Relaxed structures from a DFT study of interstitial C near the interface of SiO2 on the polar faces of 4H-SiC

They can include metastable forms and reference structures, such as a clean host or a free molecule. Learned potentials proposed many of the starting structures, and made any amorphous part.

A periodic cell (C92H8O63Si120, charge +2), relaxed in r2SCAN:
283
Lattice="11.0972 0 0 -0.4268 11.089 0 -0.8096 0.6209 25.9901" pbc="T T T"
C 4.065 4.657 0.462
C 4.934 1.671 0.622
C 6.169 6.891 0.642
C 3.175 7.653 0.569
C 10.856 0.13 0.742
C 7.97 1.069 0.705
C 1.89 2.401 0.741
C 7.045 3.909 0.744
C 0.968 5.319 0.69
C 8.282 9.045 0.672
C 5.316 9.886 0.692
C 2.323 10.58 0.731
C 10.017 3.072 0.765
C 9.189 6.085 0.795
C 0.188 8.306 0.781
Si 2.749 5.877 1.081
Si 3.629 2.924 1.198
Si 5.75 5.151 1.211
Si 4.896 8.158 1.19
Si 7.046 10.355 1.213
Si 6.6 2.197 1.315
Si 7.86 7.34 1.313
Si 1.901 8.837 1.301
Si 9.987 9.517 1.347
Si 4.037 11.08 1.316
Si 1.462 0.677 1.351
Si 0.607 3.596 1.352
Si 8.746 4.335 1.364
Si -0.221 6.604 1.409
Si 9.641 1.385 1.466
C 3.621 2.922 3.15
C 2.745 5.867 3.075
C 4.903 8.175 3.063
C 1.472 0.681 3.242
C 6.598 2.178 3.213
C 0.622 3.627 3.244
C 8.733 4.373 3.249
C 5.733 5.138 3.152
C 7.877 7.332 3.215
C 1.91 8.817 3.211
C 10.004 9.532 3.24
C 7.045 10.345 3.151
C 4.04 11.071 3.207
C 9.607 1.406 3.309
C -0.215 6.583 3.275
Si 4.465 6.446 3.479
Si 6.178 0.451 3.828
Si 3.183 1.196 3.832
Si 5.31 3.401 3.812
Si 2.339 4.139 3.79
Si 7.438 5.608 3.832
Si 1.499 7.085 3.829
Si 6.609 8.612 3.766
Si 3.609 9.349 3.798
Si 0.213 1.905 3.898
Si 8.304 2.644 3.87
Si 10.445 4.855 3.873
Si 9.585 7.817 3.867
Si 0.621 10.037 3.86
Si 8.736 10.769 3.87
C 4.539 6.771 5.338
C 6.175 0.405 5.734
C 3.175 1.173 5.745
C 5.316 3.319 5.734
C 2.307 4.075 5.723
C 7.426 5.583 5.748
C 6.623 8.591 5.696
C 3.592 9.345 5.722
C 0.194 1.877 5.782
C 8.301 2.626 5.761
C 10.439 4.845 5.762
C 1.499 7.056 5.752
C 9.576 7.802 5.759
C 0.624 10.016 5.762
C 8.736 10.756 5.76
C 4.326 5.825 6.142
Si 1.476 0.655 6.404
Si 9.58 1.387 6.39
Si 6.613 2.093 6.384
Si 3.601 2.865 6.402
Si 0.594 3.59 6.391
Si 8.743 4.344 6.382
Si -0.244 6.576 6.38
Si 7.865 7.323 6.37
Si 4.948 8.316 6.407
Si 1.903 8.796 6.396
Si 10.012 9.527 6.398
Si 7.045 10.303 6.394
Si 4.034 11.064 6.388
Si 5.895 4.879 6.515
Si 2.502 5.715 6.54
C 7.858 7.325 8.238
C 4.882 8.048 8.249
C 1.477 0.661 8.291
C 9.575 1.379 8.261
C 6.586 2.11 8.268
C 3.611 2.876 8.294
C 0.634 3.615 8.269
C 8.732 4.344 8.259
C 5.75 5.074 8.332
C -0.222 6.572 8.256
C 1.905 8.79 8.279
C 10.01 9.526 8.28
C 7.015 10.269 8.283
C 4.034 11.015 8.283
C 2.718 5.817 8.367
Si 7.879 0.902 8.94
Si 1.902 2.387 8.947
Si 10.035 3.086 8.877
Si 7.026 3.814 8.906
Si 9.155 6.104 8.851
Si 6.177 6.825 8.916
Si 3.171 7.567 8.942
Si 0.19 8.294 8.92
Si 8.3 9.039 8.92
Si 5.311 9.79 8.946
Si 2.328 10.519 8.93
Si -0.665 11.255 8.924
Si 4.884 1.641 8.964
Si 4.024 4.576 8.978
Si 1.001 5.324 8.981
C 10.047 3.082 10.731
C 6.99 3.828 10.734
C 9.155 6.11 10.694
C 7.876 0.909 10.841
C 1.904 2.401 10.846
C 6.16 6.822 10.799
C 3.191 7.559 10.834
C 0.19 8.285 10.804
C 8.293 9.034 10.808
C 5.306 9.772 10.835
C 2.325 10.515 10.811
C -0.671 11.264 10.81
C 4.879 1.641 10.883
C 4.033 4.596 10.858
C 1.034 5.33 10.863
Si 8.738 4.345 11.145
Si 1.468 0.664 11.434
Si 5.77 5.082 11.429
Si -0.269 6.557 11.44
Si 7.878 7.292 11.421
Si 1.891 8.793 11.445
Si 10.011 9.534 11.423
Si 9.584 1.413 11.485
Si 6.604 2.143 11.494
Si 3.596 2.886 11.538
Si 0.596 3.605 11.499
Si 2.757 5.835 11.492
Si 4.897 8.052 11.495
Si 7.02 10.267 11.467
Si 4.016 10.988 11.504
C 8.739 4.331 12.863
C 1.473 0.668 13.283
C 5.813 5.072 13.297
C -0.292 6.528 13.332
C 7.895 7.263 13.309
C 1.873 8.788 13.311
C 10.012 9.55 13.286
C 7.016 10.269 13.347
C 6.616 2.164 13.414
C 0.561 3.615 13.437
C 2.778 5.852 13.386
C 4.914 8.046 13.424
C 4.016 10.969 13.415
C 9.581 1.443 13.452
C 3.58 2.91 13.486
Si 7.633 5.43 13.837
Si 8.353 2.869 13.921
Si 10.194 4.785 13.895
Si 1.416 7.068 13.931
Si 9.589 7.811 13.885
Si 0.613 10.038 13.914
Si 6.163 0.414 13.996
Si 3.16 1.135 13.988
Si 0.224 1.862 14.023
Si 5.344 3.403 13.999
Si 4.551 6.291 13.957
Si 6.657 8.519 13.995
Si 8.724 10.769 13.959
Si 2.242 4.186 14.076
Si 3.55 9.207 14.061
C 8.715 4.4 15.186
H 1.253 7.147 15.376
O 9.528 7.948 15.511
O 6.04 0.409 15.604
O 2.959 1.013 15.614
O 5.507 3.621 15.623
O 4.79 6.157 15.579
O 6.981 8.561 15.622
O 0.666 10.208 15.555
O 8.726 10.518 15.586
O 0.435 1.655 15.675
O 1.983 4.477 15.681
O 3.318 8.929 15.668
Si 8.476 9.01 16.169
Si 1.532 0.538 16.252
H 8.693 4.441 16.272
Si 5.179 4.909 16.558
H 10.416 1.772 17.127
Si 2.386 5.126 17.126
O 2.432 6.742 17.112
Si 3.074 8.237 17.139
Si 6.22 0.737 17.168
O 7.45 1.776 17.299
O 3.867 4.559 17.431
O 6.269 5.279 17.68
O 8.743 8.969 17.732
O 4.886 1.451 17.762
O 4.542 8.169 17.795
O 1.227 11.507 17.847
O 6.08 10.397 17.887
O 10.01 1.526 17.969
O 2.087 9.106 18.08
O 1.48 4.564 18.339
Si 8.597 2.158 18.377
O 8.717 3.78 18.499
O 8.945 6.485 18.697
Si 5.572 9.056 18.655
Si 8.382 7.984 18.961
Si 1.47 10.322 18.957
O 6.77 8.056 19.068
Si 4.555 2.209 19.162
O 2.991 2.591 19.288
Si 5.884 5.034 19.282
O 5.487 3.478 19.433
Si 8.704 5.077 19.476
O 0.043 10.017 19.637
Si 1.875 3.685 19.66
O 8.134 1.468 19.768
H 4.834 5.929 19.758
O 4.832 9.541 19.993
O 0.528 2.974 20.214
O 7.238 5.223 20.151
O 2.486 10.66 20.194
O 4.96 1.153 20.309
O 9.038 8.582 20.298
O 9.814 4.869 20.625
Si 4.043 10.755 20.68
Si 10.075 9.708 20.808
O 2.426 4.651 20.874
Si 8.655 1.181 21.262
Si -0.523 3.602 21.289
O 9.237 11.001 21.3
O 9.504 2.487 21.73
O 1.041 6.715 21.725
Si 1.633 5.262 22.149
O -0.23 9.062 22.071
O 7.342 0.945 22.203
O 4.511 10.659 22.235
O 0.395 4.237 22.496
Si 0.187 7.661 22.719
Si 5.62 11.528 23.046
O 9.957 6.827 23.18
O 2.52 5.537 23.485
O 5.223 1.569 23.834
O 1.138 7.93 24.017
O 8.815 4.49 24.084
O 4.125 3.722 24.188
O 3.945 8.207 24.229
O 6.701 8.261 24.232
O 9.776 2.062 24.309
O 5.089 6.007 24.272
O 2.392 10.145 24.296
O 8.725 10.393 24.314
O 6.174 10.67 24.294
O 0.003 11.26 24.311
O 2.616 1.619 24.355
Si 9.584 5.903 24.437
Si 3.683 5.197 24.549
Si 4.077 2.229 24.717
Si 2.441 8.585 24.7
Si 5.337 7.535 24.752
Si 7.331 9.685 24.796
Si 1.503 11.344 24.867
Si 9.638 11.65 24.857
Si 8.799 3.15 25.016
O 7.445 2.174 25.305
O -0.103 5.669 25.262
O 8.559 6.793 25.342
H 0.998 3.032 25.635
H 6.276 4.507 25.639
H 4.486 10.58 25.593
H -0.644 8.874 25.675

A periodic cell (C92H8O63Si120, charge +1, net moment 1 μB), relaxed in r2SCAN:
283
Lattice="11.0972 0 0 -0.4268 11.089 0 -0.8096 0.6209 25.9901" pbc="T T T"
C 4.074 4.656 0.46
C 4.942 1.673 0.622
C 6.177 6.888 0.641
C 3.183 7.653 0.57
C 10.864 0.129 0.745
C 7.98 1.068 0.706
C 1.898 2.401 0.745
C 7.059 3.906 0.732
C 0.981 5.32 0.694
C 8.29 9.044 0.674
C 5.325 9.89 0.686
C 2.331 10.58 0.734
C 10.029 3.072 0.767
C 9.199 6.085 0.8
C 0.197 8.306 0.785
Si 2.761 5.877 1.099
Si 3.637 2.926 1.206
Si 5.762 5.143 1.215
Si 4.905 8.163 1.194
Si 7.053 10.354 1.221
Si 6.611 2.197 1.316
Si 7.865 7.338 1.32
Si 1.911 8.836 1.31
Si 4.047 11.081 1.322
Si 1.471 0.677 1.358
Si 0.618 3.599 1.362
Si 8.754 4.335 1.37
Si -0.209 6.603 1.419
Si 9.995 9.515 1.353
Si 9.649 1.385 1.472
C 5.745 5.122 3.131
C 2.769 5.869 3.069
C 4.914 8.189 3.05
C 1.478 0.681 3.245
C 6.608 2.175 3.21
C 3.627 2.923 3.151
C 0.633 3.631 3.248
C 7.882 7.331 3.217
C 1.919 8.817 3.215
C 10.01 9.531 3.242
C 7.054 10.345 3.153
C 4.047 11.075 3.208
C 9.616 1.407 3.311
C 8.742 4.373 3.251
C -0.201 6.585 3.282
Si 4.503 6.453 3.516
Si 6.185 0.45 3.832
Si 3.19 1.201 3.836
Si 5.318 3.399 3.814
Si 2.354 4.151 3.799
Si 7.434 5.605 3.835
Si 1.525 7.081 3.841
Si 6.61 8.61 3.774
Si 3.618 9.35 3.807
Si 0.222 1.909 3.904
Si 8.31 2.646 3.873
Si 10.453 4.857 3.879
Si 9.592 7.813 3.872
Si 0.628 10.035 3.864
Si 8.742 10.769 3.874
C 4.558 6.805 5.29
C 6.181 0.401 5.736
C 3.172 1.186 5.747
C 5.327 3.287 5.73
C 2.313 4.088 5.731
C 7.418 5.577 5.748
C 6.622 8.603 5.7
C 3.586 9.388 5.727
C 0.197 1.884 5.786
C 8.305 2.626 5.763
C 10.441 4.848 5.766
C 1.511 7.06 5.762
C 9.575 7.8 5.762
C 0.621 10.02 5.765
C 8.739 10.76 5.762
C 4.332 5.832 6.138
Si 1.478 0.66 6.401
Si 9.584 1.39 6.387
Si 6.613 2.088 6.379
Si 3.605 2.875 6.394
Si 0.607 3.601 6.389
Si 8.736 4.349 6.379
Si -0.233 6.578 6.381
Si 7.851 7.321 6.361
Si 4.916 8.294 6.36
Si 1.911 8.804 6.391
Si 10.01 9.527 6.396
Si 7.043 10.298 6.389
Si 4.031 11.076 6.386
Si 5.847 4.884 6.486
Si 2.561 5.738 6.557
C 7.852 7.324 8.235
C 4.871 8.046 8.233
C 1.475 0.663 8.292
C 9.573 1.379 8.262
C 6.586 2.109 8.269
C 3.609 2.878 8.294
C 0.631 3.616 8.272
C 8.729 4.344 8.26
C 5.747 5.066 8.329
C -0.227 6.572 8.26
C 1.902 8.793 8.281
C 10.007 9.526 8.281
C 7.013 10.268 8.283
C 4.032 11.02 8.285
C 2.698 5.813 8.396
Si 9.149 6.105 8.845
Si 7.875 0.901 8.934
Si 1.901 2.39 8.942
Si 10.032 3.088 8.872
Si 7.017 3.819 8.899
Si 6.165 6.819 8.897
Si 3.167 7.562 8.938
Si 0.189 8.294 8.916
Si 8.294 9.036 8.912
Si 5.305 9.782 8.929
Si 2.327 10.519 8.925
Si -0.668 11.255 8.919
Si 4.883 1.643 8.958
Si 4.02 4.582 8.974
Si 0.999 5.325 8.987
C 10.043 3.081 10.731
C 6.987 3.826 10.733
C 9.149 6.109 10.693
C 7.873 0.907 10.841
C 1.9 2.401 10.847
C 6.154 6.821 10.793
C 3.186 7.56 10.836
C 0.186 8.284 10.805
C 8.289 9.033 10.806
C 5.302 9.771 10.829
C 2.321 10.515 10.811
C -0.674 11.263 10.81
C 4.876 1.641 10.884
C 4.029 4.595 10.861
C 1.023 5.327 10.873
Si 8.733 4.343 11.141
Si 1.465 0.664 11.43
Si 5.767 5.081 11.421
Si -0.276 6.555 11.438
Si 7.871 7.29 11.412
Si 1.888 8.792 11.441
Si 10.006 9.533 11.417
Si 9.581 1.412 11.478
Si 6.602 2.144 11.488
Si 3.593 2.886 11.533
Si 0.591 3.604 11.497
Si 2.751 5.834 11.487
Si 4.893 8.05 11.486
Si 7.014 10.265 11.458
Si 4.015 10.987 11.496
C 8.738 4.331 12.861
C 1.47 0.667 13.283
C 5.81 5.072 13.296
C -0.298 6.529 13.334
C 7.89 7.263 13.306
C 1.869 8.788 13.312
C 10.007 9.55 13.285
C 7.012 10.268 13.343
C 6.614 2.163 13.413
C 0.557 3.613 13.441
C 2.774 5.851 13.386
C 4.91 8.046 13.422
C 4.013 10.969 13.413
C 9.578 1.442 13.451
C 3.576 2.909 13.487
Si 7.63 5.43 13.832
Si 8.35 2.869 13.917
Si 10.19 4.785 13.894
Si 1.411 7.067 13.928
Si 9.583 7.81 13.881
Si 0.609 10.037 13.911
Si 6.16 0.414 13.99
Si 3.157 1.134 13.984
Si 0.22 1.861 14.02
Si 5.341 3.403 13.993
Si 4.547 6.291 13.951
Si 6.652 8.518 13.989
Si 8.72 10.769 13.953
Si 2.24 4.185 14.072
Si 3.548 9.207 14.054
C 8.71 4.399 15.184
H 1.25 7.145 15.374
O 9.521 7.947 15.509
O 6.04 0.409 15.602
O 2.956 1.011 15.613
O 5.503 3.62 15.621
O 4.786 6.159 15.578
O 6.974 8.562 15.62
O 0.662 10.205 15.555
O 8.72 10.519 15.584
O 0.429 1.651 15.676
O 1.985 4.474 15.683
O 3.318 8.932 15.667
Si 1.53 0.536 16.247
Si 8.47 9.011 16.162
H 8.686 4.44 16.27
Si 5.178 4.91 16.551
H 10.407 1.761 17.11
Si 2.388 5.127 17.123
O 2.433 6.743 17.114
Si 3.074 8.238 17.133
Si 6.217 0.739 17.162
O 7.445 1.778 17.303
O 3.869 4.563 17.433
O 6.269 5.281 17.676
O 8.738 8.97 17.727
O 4.882 1.451 17.758
O 4.54 8.171 17.795
O 1.226 11.506 17.845
O 6.078 10.4 17.888
O 10.009 1.53 17.961
O 2.088 9.104 18.081
O 1.482 4.568 18.338
Si 8.597 2.159 18.375
O 8.716 3.781 18.502
O 8.943 6.487 18.698
Si 5.57 9.059 18.654
Si 8.38 7.987 18.957
Si 1.472 10.322 18.955
O 6.768 8.058 19.067
Si 4.553 2.211 19.157
O 2.989 2.593 19.285
Si 5.883 5.034 19.275
O 5.488 3.478 19.427
Si 8.702 5.078 19.477
O 0.046 10.017 19.637
Si 1.876 3.69 19.659
O 8.141 1.468 19.767
H 4.833 5.928 19.753
O 4.832 9.543 19.993
O 7.234 5.224 20.148
O 0.527 2.98 20.21
O 2.488 10.663 20.191
O 4.96 1.155 20.303
O 9.037 8.586 20.293
O 9.811 4.871 20.627
Si 4.044 10.758 20.682
Si 10.078 9.706 20.809
O 2.429 4.652 20.872
Si 8.658 1.182 21.264
Si -0.52 3.605 21.291
O 9.241 11.001 21.298
O 9.508 2.488 21.727
O 1.043 6.713 21.724
O -0.229 9.056 22.068
O 7.342 0.948 22.197
Si 1.64 5.263 22.154
O 4.514 10.666 22.233
O 0.401 4.237 22.493
Si 0.192 7.658 22.726
Si 5.624 11.531 23.052
O 9.962 6.823 23.183
O 2.529 5.538 23.483
O 5.229 1.574 23.834
O 1.15 7.932 24.012
O 8.83 4.487 24.083
O 4.123 3.721 24.18
O 3.952 8.208 24.227
O 6.705 8.262 24.23
O 9.79 2.061 24.308
O 5.092 6.008 24.265
O 2.396 10.143 24.295
O 8.73 10.396 24.314
O 6.183 10.668 24.288
O 0.011 11.258 24.313
O 2.625 1.614 24.354
Si 9.592 5.902 24.446
Si 3.689 5.196 24.557
Si 4.082 2.232 24.724
Si 2.45 8.585 24.709
Si 5.343 7.533 24.759
Si 7.339 9.684 24.802
Si 1.51 11.342 24.875
Si 9.647 11.649 24.865
Si 8.814 3.148 25.023
O 7.463 2.167 25.303
O -0.094 5.676 25.262
O 8.561 6.789 25.344
H 1.004 3.032 25.639
H 6.3 4.498 25.628
H 4.496 10.594 25.588
H -0.635 8.873 25.68

A periodic cell (C92H8O63Si120, net moment 2 μB), relaxed in r2SCAN:
283
Lattice="11.0972 0 0 -0.4268 11.089 0 -0.8096 0.6209 25.9901" pbc="T T T"
C 4.105 4.594 0.431
C 4.956 1.613 0.622
C 3.188 7.611 0.584
C 7.98 1.021 0.725
C 1.905 2.37 0.742
C 0.991 5.286 0.675
C 6.171 6.844 0.676
C 8.292 9.012 0.692
C 2.336 10.554 0.728
C 10.868 0.098 0.751
C 10.032 3.037 0.768
C 7.061 3.867 0.756
C 9.193 6.048 0.788
C 0.193 8.281 0.771
C 5.32 9.797 0.769
Si 2.802 5.805 1.063
Si 3.653 2.875 1.201
Si 6.617 2.155 1.332
Si 5.763 5.104 1.259
Si 7.865 7.305 1.337
Si 4.887 8.066 1.31
Si 1.91 8.813 1.296
Si 7.048 10.304 1.26
Si 4.05 11.024 1.345
Si 1.477 0.651 1.363
Si 0.625 3.571 1.361
Si 8.76 4.301 1.379
Si -0.217 6.572 1.388
Si 9.997 9.488 1.369
Si 9.651 1.352 1.483
C 2.837 5.758 2.957
C 3.651 2.864 3.134
C 1.482 0.659 3.246
C 6.615 2.131 3.222
C 0.638 3.607 3.247
C 5.764 5.082 3.165
C -0.203 6.57 3.248
C 7.886 7.307 3.221
C 4.882 8.052 3.202
C 1.91 8.791 3.187
C 7.043 10.297 3.183
C 4.045 11.008 3.23
C 9.617 1.38 3.32
C 8.765 4.348 3.255
C 10.008 9.515 3.257
Si 1.593 6.983 3.604
Si 3.2 1.155 3.842
Si 5.333 3.365 3.824
Si 2.377 4.094 3.774
Si 7.462 5.58 3.84
Si 4.481 6.305 3.777
Si 6.591 8.558 3.827
Si 6.177 0.412 3.851
Si 0.224 1.897 3.91
Si 8.316 2.626 3.88
Si 10.476 4.858 3.885
Si 9.592 7.8 3.884
Si 3.595 9.277 3.857
Si 0.624 10.018 3.876
Si 8.73 10.747 3.893
C 1.904 6.693 5.33
C 6.162 0.412 5.749
C 5.335 3.36 5.734
C 2.394 4.022 5.707
C 7.474 5.589 5.739
C 4.562 6.295 5.701
C 6.537 8.576 5.731
C 3.192 1.142 5.752
C 0.188 1.952 5.787
C 8.302 2.639 5.766
C 10.458 4.898 5.777
C 9.461 7.858 5.771
C 3.559 9.287 5.768
C 0.565 10.155 5.775
C 8.699 10.779 5.777
C 1.057 7.493 6.04
Si 1.462 0.743 6.406
Si 9.577 1.413 6.386
Si 6.596 2.128 6.375
Si 3.647 2.835 6.382
Si 0.656 3.665 6.376
Si 8.743 4.364 6.376
Si 5.79 5.079 6.357
Si 2.942 5.671 6.351
Si 7.791 7.343 6.366
Si 4.849 8.049 6.365
Si 9.974 9.567 6.401
Si 6.998 10.279 6.395
Si 4.035 11.011 6.392
Si -0.439 6.633 6.48
Si 1.843 9.021 6.501
C 5.726 5.111 8.247
C 2.747 5.854 8.242
C 1.47 0.702 8.305
C 9.571 1.406 8.263
C 6.579 2.13 8.263
C 3.614 2.888 8.288
C 0.639 3.649 8.259
C 8.721 4.365 8.259
C -0.281 6.593 8.329
C 7.831 7.34 8.251
C 4.866 8.069 8.265
C 9.993 9.553 8.291
C 7.001 10.287 8.291
C 4.027 11.031 8.297
C 1.891 8.866 8.361
Si 7.868 0.924 8.924
Si 1.904 2.425 8.935
Si 10.033 3.121 8.86
Si 6.986 3.858 8.851
Si 4.028 4.615 8.92
Si 1.031 5.365 8.905
Si 9.112 6.118 8.881
Si 6.14 6.837 8.9
Si 3.169 7.588 8.91
Si 0.171 8.326 8.937
Si 8.278 9.055 8.916
Si 5.295 9.79 8.93
Si -0.673 11.285 8.921
Si 4.883 1.659 8.95
Si 2.326 10.573 8.968
C 10.04 3.11 10.725
C 6.972 3.856 10.703
C 9.127 6.128 10.72
C 7.868 0.932 10.838
C 1.896 2.429 10.844
C 4.023 4.623 10.828
C 1.038 5.362 10.824
C 6.145 6.84 10.799
C 3.172 7.581 10.824
C 0.172 8.314 10.821
C 8.28 9.055 10.814
C 5.294 9.794 10.838
C 2.317 10.556 10.844
C -0.679 11.289 10.816
C 4.872 1.663 10.881
Si 8.715 4.36 11.133
Si 1.458 0.698 11.437
Si 5.756 5.103 11.405
Si -0.278 6.576 11.418
Si 7.856 7.312 11.419
Si 1.881 8.818 11.437
Si 9.995 9.56 11.422
Si 9.576 1.439 11.471
Si 6.596 2.173 11.47
Si 3.59 2.915 11.512
Si 0.592 3.641 11.47
Si 2.748 5.859 11.465
Si 4.881 8.071 11.477
Si 7.006 10.29 11.458
Si 4.013 11.014 11.504
C 8.724 4.343 12.856
C 1.462 0.694 13.291
C 5.8 5.089 13.287
C -0.301 6.545 13.321
C 7.881 7.283 13.313
C 1.864 8.81 13.313
C 10.001 9.572 13.292
C 7.007 10.29 13.348
C 6.607 2.185 13.404
C 0.551 3.64 13.427
C 2.769 5.871 13.373
C 4.903 8.065 13.422
C 4.009 10.993 13.423
C 9.571 1.464 13.455
C 3.571 2.933 13.476
Si 7.621 5.447 13.825
Si 8.341 2.887 13.914
Si 10.181 4.804 13.878
Si 4.539 6.308 13.941
Si 1.407 7.085 13.916
Si 9.58 7.827 13.874
Si 0.604 10.059 13.91
Si 6.157 0.437 13.985
Si 3.151 1.16 13.983
Si 0.213 1.889 14.018
Si 5.334 3.422 13.982
Si 6.645 8.539 13.989
Si 8.714 10.79 13.957
Si 2.235 4.207 14.056
Si 3.543 9.227 14.051
C 8.704 4.419 15.179
H 1.251 7.156 15.364
O 9.522 7.96 15.505
O 6.047 0.434 15.601
O 2.95 1.043 15.616
O 5.496 3.63 15.615
O 4.778 6.17 15.572
O 6.971 8.579 15.624
O 0.661 10.227 15.557
O 8.717 10.534 15.59
O 0.422 1.677 15.68
O 1.987 4.488 15.674
O 3.315 8.95 15.668
Si 1.525 0.559 16.245
Si 8.47 9.022 16.158
H 8.684 4.463 16.265
Si 5.174 4.92 16.541
H 10.397 1.761 17.1
Si 2.387 5.137 17.113
O 2.428 6.753 17.114
Si 3.076 8.246 17.125
Si 6.219 0.743 17.162
O 7.44 1.787 17.321
O 3.868 4.577 17.431
O 6.267 5.284 17.67
O 8.743 8.967 17.725
O 4.881 1.44 17.768
O 4.546 8.168 17.782
O 1.222 11.511 17.845
O 6.088 10.399 17.875
O 10.009 1.528 17.956
O 2.1 9.113 18.083
O 1.483 4.573 18.331
Si 8.6 2.152 18.388
O 8.719 3.774 18.522
Si 5.574 9.06 18.638
O 8.944 6.481 18.706
Si 8.383 7.986 18.955
Si 1.475 10.328 18.953
O 6.771 8.06 19.063
Si 4.55 2.208 19.161
O 2.985 2.591 19.275
Si 5.878 5.035 19.267
O 5.483 3.478 19.422
Si 8.699 5.075 19.491
Si 1.874 3.691 19.649
O 0.055 10.005 19.641
H 4.829 5.929 19.745
O 8.154 1.444 19.776
O 4.827 9.55 19.967
O 7.226 5.225 20.146
O 0.52 2.985 20.195
O 2.49 10.671 20.192
O 4.955 1.161 20.317
O 9.041 8.582 20.291
O 9.803 4.867 20.646
Si 4.048 10.757 20.68
Si 10.093 9.687 20.818
O 2.436 4.639 20.866
Si 8.672 1.159 21.274
Si -0.518 3.597 21.294
O 9.264 10.987 21.309
O 9.516 2.474 21.726
O 1.058 6.688 21.741
O -0.218 9.022 22.07
O 7.358 0.908 22.204
Si 1.66 5.238 22.164
O 4.533 10.632 22.222
O 0.416 4.212 22.492
Si 0.202 7.628 22.744
Si 5.636 11.491 23.06
O 9.965 6.792 23.181
O 2.561 5.493 23.483
O 5.235 1.533 23.822
O 1.16 7.904 24.028
O 8.83 4.439 24.073
O 4.163 3.674 24.165
O 3.959 8.172 24.237
O 2.635 1.585 24.343
O 9.784 2.021 24.306
O 5.118 5.981 24.269
O 6.702 8.234 24.262
O 2.404 10.113 24.3
O 8.728 10.362 24.323
O 6.179 10.632 24.303
O 0.015 11.23 24.314
Si 9.585 5.859 24.439
Si 3.728 5.146 24.558
Si 4.097 2.19 24.726
Si 2.464 8.557 24.732
Si 5.342 7.501 24.794
Si 7.338 9.655 24.828
Si 1.518 11.316 24.876
Si 9.65 11.615 24.876
Si 8.811 3.107 25.031
O -0.099 5.635 25.244
O 7.464 2.119 25.315
O 8.541 6.738 25.327
H 1.006 3.004 25.637
H 6.294 4.469 25.652
H -0.653 8.87 25.665
H 4.481 10.432 25.666
